Relaxed surfaces of Li2PdCl6 (R-3)

Miller indices refer to the conventional cell with roughly a = 6.1 Å, c = 16.9 Å. A slab's termination, or an adsorbate's site, needn't be the most stable one. Unless it was free, the lattice is the bulk crystal's, which may come from another functional.

A (0001) slab (18 Cl, 6 Li and 3 Pd atoms), relaxed in r2SCAN+rVV10:
27
Lattice="6.0879 0 0 -3.0439 5.2722 0 0 0 28.1905" pbc="T T F"
Cl -0.963 1.88 7.011
Cl 1.897 3.498 7.011
Cl -0.934 5.166 7.011
Li 0 0 8.337
Li 3.044 1.757 8.39
Pd 0 3.515 8.362
Cl 0.928 1.862 9.716
Cl -1.896 3.538 9.716
Cl 0.968 5.145 9.716
Cl 2.068 0.13 12.744
Cl 4.942 1.726 12.744
Cl 2.122 3.417 12.744
Li 0 0 14.133
Pd 3.044 1.757 14.095
Li 0 3.515 14.057
Cl 3.966 0.098 15.446
Cl 1.146 1.789 15.446
Cl 4.02 3.385 15.446
Cl -0.928 1.653 18.474
Cl 2.076 3.642 18.474
Cl -1.148 5.249 18.474
Pd 0 0 19.829
Li 3.044 1.757 19.8
Li 0 3.515 19.853
Cl 4.191 0.017 21.18
Cl 0.963 1.635 21.18
Cl 3.978 3.621 21.18

A (10-17) slab (30 Cl, 10 Li and 5 Pd atoms), relaxed in r2SCAN+rVV10:
45
Lattice="6.0879 0 0 -3.0439 13.5279 0 0 0 26.8153" pbc="T T F"
Cl 4.131 2 7.108
Cl 1.225 3.565 7.65
Li 0.048 1.624 8.369
Cl 4.038 5.065 8.393
Pd 3.086 2.994 8.93
Cl 0.974 6.95 9.229
Cl 2.095 0.951 9.431
Li 0.032 4.665 9.641
Cl -1.886 8.423 9.917
Cl 4.944 2.49 10.24
Li 3.066 6.23 10.4
Cl 0.945 9.942 10.624
Cl 2.084 3.964 10.81
Pd 0.015 7.868 11.145
Cl -2.092 11.766 11.483
Cl -0.913 5.801 11.679
Li 3.051 9.471 11.883
Cl 1.138 13.217 12.187
Cl 1.912 7.313 12.375
Li 0.008 11.058 12.675
Cl 0.92 1.223 12.89
Cl -0.947 8.781 13.061
Pd 3.044 12.672 13.408
Cl 3.991 3.036 13.754
Cl 2.124 10.594 13.926
Li 3.036 0.759 14.141
Cl 1.132 4.504 14.441
Cl -1.138 12.128 14.629
Li -0.007 2.347 14.933
Cl 3.957 6.016 15.136
Cl 5.136 0.051 15.332
Pd 3.029 3.949 15.671
Cl 0.96 7.853 16.006
Cl 2.098 1.875 16.192
Li -0.022 5.587 16.415
Cl -1.9 9.327 16.576
Cl 4.93 3.394 16.898
Li 3.012 7.152 17.175
Cl 0.949 10.866 17.385
Cl 2.07 4.867 17.586
Pd -0.042 8.823 17.885
Cl -0.994 6.752 18.423
Li 2.996 10.193 18.446
Cl 1.819 8.252 19.165
Cl -1.087 9.817 19.708

A (01-15) slab (24 Cl, 8 Li and 4 Pd atoms), relaxed in r2SCAN+rVV10:
36
Lattice="6.0879 0 0 3.0439 10.4345 0 0 0 26.8255" pbc="T T F"
Cl 5.076 6.804 7.088
Cl 1.861 5.286 7.877
Li 3.048 7.315 8.255
Cl 5.102 3.952 8.8
Pd 6.089 6.064 9.046
Cl 7.121 8.134 9.265
Cl 2.107 2.192 9.897
Li 3.044 4.524 10.024
Cl 4.232 6.793 10.247
Cl 4.945 0.803 10.82
Li 6.084 3.049 10.931
Cl 7.051 5.349 11.054
Cl 5.121 9.879 11.721
Pd 3.04 1.553 11.938
Cl 4.008 3.662 12.171
Cl 8.209 8.195 12.849
Li 6.091 0.088 12.946
Cl 1.144 2.315 13.052
Cl 4.944 6.789 13.774
Li 6.084 9.016 13.879
Cl 3.967 0.91 13.976
Cl 2.08 5.442 14.654
Pd 3.048 7.552 14.887
Cl 4.011 9.66 15.105
Cl 5.125 3.755 15.771
Li 6.092 6.055 15.894
Cl 7.23 8.302 16.005
Cl 1.856 2.312 16.578
Li 3.044 4.58 16.801
Cl 3.981 6.913 16.928
Cl 5.054 0.97 17.56
Pd 6.087 3.041 17.78
Cl 7.074 5.152 18.025
Li 3.04 1.79 18.57
Cl 4.227 3.819 18.949
Cl 1.012 2.3 19.737

A (10-14) slab (24 Cl, 8 Li and 4 Pd atoms), relaxed in r2SCAN+rVV10:
36
Lattice="6.0879 0 0 0 9.0046 0 0 0 28.2624" pbc="T T F"
Cl 4.111 5.127 7.058
Cl 1.204 6.499 7.98
Li 0.028 4.436 8.182
Cl 2.075 3.519 9.034
Pd 3.065 5.622 9.073
Cl 4.018 7.761 9.083
Cl 4.921 4.797 10.21
Li 0.009 7.048 10.184
Cl 0.956 0.36 10.357
Cl 2.061 6.078 11.139
Li 3.049 8.367 11.331
Cl 4.178 1.589 11.387
Pd 6.083 0.771 12.445
Cl 5.166 7.633 12.447
Cl 0.916 2.913 12.453
Li 3.039 2.164 13.542
Cl 1.899 8.949 13.502
Cl 4.009 4.475 13.738
Cl 5.123 1.187 14.525
Li 0.005 3.497 14.72
Cl 1.145 5.718 14.76
Cl 2.128 2.748 15.809
Pd 3.049 4.89 15.817
Cl 3.965 7.033 15.815
Cl 4.954 4.073 16.875
Li 6.082 6.3 16.932
Cl 0.983 8.589 17.124
Cl 2.088 5.302 17.905
Cl 4.21 0.865 18.052
Li 3.035 7.618 18.078
Pd 6.067 0.04 19.189
Cl 0.968 2.143 19.228
Cl 5.114 6.905 19.18
Li 3.016 1.226 20.081
Cl 1.84 8.167 20.282
Cl 5.021 0.535 21.204

A (0001) slab (24 Cl, 8 Li and 4 Pd atoms), relaxed in r2SCAN+rVV10 with the first 12 atoms held:
36
Lattice="6.0879 0 0 -3.0439 5.2722 0 0 0 33.8178" pbc="T T F"
Li 0 0 14.132
Pd 3.044 1.757 14.095
Li 0 3.515 14.058
Cl 3.962 0.108 15.423
Cl 1.156 1.787 15.423
Cl 4.013 3.377 15.423
Cl -0.918 1.649 18.395
Cl 2.075 3.652 18.395
Cl -1.156 5.243 18.395
Pd 0 0 19.723
Li 3.044 1.757 19.685
Li 0 3.515 19.76
Cl -0.961 1.88 7.021
Cl 1.896 3.5 7.021
Cl -0.936 5.164 7.021
Li 0 0 8.352
Li 3.044 1.757 8.398
Pd 0 3.515 8.373
Cl 0.93 1.865 9.729
Cl -1.894 3.534 9.729
Cl 0.964 5.145 9.729
Cl 2.07 0.13 12.738
Cl 4.94 1.728 12.738
Cl 2.121 3.415 12.738
Cl 4.191 0.03 21.08
Cl 0.974 1.628 21.08
Cl 3.967 3.615 21.08
Cl -0.964 1.884 24.089
Cl 1.894 3.495 24.089
Cl -0.93 5.165 24.089
Li 0 0 25.42
Pd 0 3.515 25.445
Li 3.044 1.757 25.466
Cl 0.936 1.865 26.797
Cl -1.896 3.529 26.797
Cl 0.961 5.15 26.797
